Relaxed structures from a DFT study of a free-standing (001) film of 6 cation layers cut from polar orthorhombic (Pca21) HfO2; polar axis c, with 1 H2O taken up on each face per 26 Å² cell, faces named by its polarization as cut

They can include metastable forms, forms that only their symmetry keeps from distorting, and reference structures, such as a clean host or a free molecule. Many lattices were held, and may come from another functional. Learned potentials proposed many of the starting structures, and made any amorphous part.

A film (4 H, 12 Hf and 26 O atoms), relaxed in r2SCAN+rVV10:
42
Lattice="5.0147 0 0 0 5.2247 0 0 0 31" pbc="T T F"
H 0.897 3.535 7.012
H 3.619 0.219 7.325
O 0.454 4.096 7.65
O 2.905 4.841 7.601
O 4.898 1.626 7.92
Hf 1.284 0.476 8.709
Hf 4.045 3.234 8.929
O 2.514 1.87 9.631
O 2.623 4.43 10.03
O 0.073 4.763 10.11
O 4.945 2.209 10.482
Hf 3.591 0.715 11.204
Hf 1.426 3.348 11.299
O 2.769 2.307 12.309
O 2.185 4.991 12.389
O 4.688 0.812 12.935
O 0.24 3.461 12.96
Hf 3.914 2.426 14.042
Hf 1.028 5.056 14.065
O 2.493 3.7 14.948
O 2.45 1.099 14.966
O 5.004 1.219 15.449
O 4.946 3.821 15.468
Hf 1.421 2.491 16.363
Hf 3.525 5.103 16.356
O 2.901 1.603 17.418
O 2.035 4.228 17.398
O 0.384 2.447 18.129
O 4.544 5.048 18.133
Hf 3.95 1.543 19.19
Hf 1.014 4.173 19.173
O 2.506 2.843 19.997
O 2.439 0.221 20.07
O 0.015 0.326 20.608
O 4.975 2.944 20.618
Hf 3.477 4.192 21.346
Hf 1.469 1.665 21.61
O 2.298 3.205 22.535
O 2.972 0.591 22.553
H 3.763 1.069 22.972
O 0.171 1.532 23.167
H 0.447 1.945 23.988

A film (4 H, 12 Hf and 26 O atoms), relaxed in r2SCAN+rVV10:
42
Lattice="5.0147 0 0 0 5.2247 0 0 0 31.6" pbc="T T F"
H 1.996 0.39 7.022
O 2.269 0.807 7.842
H 3.694 1.27 8.037
O 4.485 1.748 8.456
O 0.142 4.359 8.476
Hf 0.973 0.673 9.399
Hf 3.98 3.37 9.666
O 2.428 2.011 10.402
O 2.483 4.62 10.392
O 0.006 2.115 10.939
O 4.951 4.719 11.015
Hf 3.507 0.794 11.821
Hf 1.431 3.389 11.838
O 2.929 2.524 12.871
O 2.05 5.123 12.879
O 4.548 0.722 13.602
O 0.419 3.321 13.615
Hf 1.02 5.063 14.649
Hf 3.936 2.449 14.657
O 2.444 1.128 15.535
O 2.511 3.739 15.539
O 0.004 1.224 16.064
O 4.951 3.838 16.061
Hf 3.526 5.128 16.942
Hf 1.428 2.513 16.95
O 2.914 1.63 17.997
O 2.029 4.255 17.985
O 0.397 2.453 18.72
O 4.534 5.053 18.727
Hf 3.954 1.556 19.779
Hf 1.016 4.187 19.761
O 2.51 2.857 20.584
O 2.44 0.236 20.66
O 0.017 0.338 21.197
O 4.978 2.955 21.207
Hf 3.48 4.205 21.934
Hf 1.473 1.676 22.2
O 2.974 0.6 23.144
O 2.304 3.215 23.124
H 3.765 1.078 23.563
O 0.176 1.54 23.757
H 0.45 1.955 24.578

A film (4 H, 12 Hf and 26 O atoms), relaxed in r2SCAN+rVV10:
42
Lattice="5.0147 0 0 0 5.2247 0 0 0 31.1" pbc="T T F"
H 4.602 1.432 7.003
O 2.675 3.246 7.383
H 1.754 3.573 7.379
O 4.868 1.739 7.873
O 0.352 4.424 8.022
Hf 3.932 3.352 8.864
Hf 1.001 0.648 9.207
O 2.55 4.615 9.916
O 2.475 1.971 9.952
O 5.011 2.103 10.398
O 4.99 4.728 10.555
Hf 1.457 3.357 11.33
Hf 3.551 0.784 11.372
O 2.923 2.49 12.42
O 2.085 5.085 12.392
O 4.598 0.721 13.132
O 0.428 3.316 13.108
Hf 3.972 2.438 14.18
Hf 1.061 5.04 14.166
O 2.481 1.107 15.055
O 2.545 3.72 15.061
O 0.041 1.207 15.588
O 4.988 3.821 15.575
Hf 1.463 2.493 16.471
Hf 3.563 5.111 16.461
O 2.95 1.612 17.516
O 2.065 4.238 17.504
O 0.432 2.438 18.24
O 4.57 5.036 18.246
Hf 3.991 1.54 19.298
Hf 1.052 4.171 19.279
O 2.546 2.841 20.102
O 2.477 0.22 20.178
O 0.054 0.323 20.715
O 0 2.939 20.726
Hf 3.517 4.188 21.451
Hf 1.51 1.66 21.717
O 2.34 3.199 22.641
O 3.011 0.584 22.661
H 3.803 1.062 23.079
O 0.213 1.522 23.274
H 0.487 1.936 24.097

A film (4 H, 12 Hf and 26 O atoms), relaxed in r2SCAN+rVV10:
42
Lattice="5.0147 0 0 0 5.2247 0 0 0 31.1" pbc="T T F"
H 2.07 0.282 6.99
O 2.343 0.698 7.811
H 3.767 1.159 8.006
O 4.559 1.636 8.425
O 0.218 4.245 8.446
Hf 1.046 0.562 9.369
Hf 4.054 3.258 9.635
O 2.502 1.899 10.371
O 2.556 4.507 10.361
O 0.08 2.003 10.908
O 0.009 4.607 10.984
Hf 3.58 0.683 11.789
Hf 1.503 3.277 11.806
O 3.003 2.415 12.838
O 2.12 5.014 12.846
O 4.616 0.611 13.573
O 0.492 3.21 13.583
Hf 4.006 2.342 14.625
Hf 1.091 4.955 14.617
O 2.512 1.023 15.502
O 2.581 3.631 15.507
O 0.073 1.119 16.033
O 0.006 3.731 16.026
Hf 1.494 2.408 16.922
Hf 3.596 5.023 16.904
O 2.092 4.16 17.945
O 2.979 1.522 17.971
O 0.462 2.352 18.694
O 4.604 4.947 18.684
Hf 1.099 4.081 19.725
Hf 4.019 1.431 19.75
O 2.617 2.812 20.505
O 2.507 0.17 20.689
O 0.044 0.154 21.15
O 0.109 2.795 21.193
Hf 3.569 4.01 21.878
Hf 1.472 1.483 22.241
O 2.888 2.598 23.069
O 2.477 5.148 23.238
O 0.222 1.411 23.722
H 4.309 1.713 23.727
H 2.23 4.83 24.11
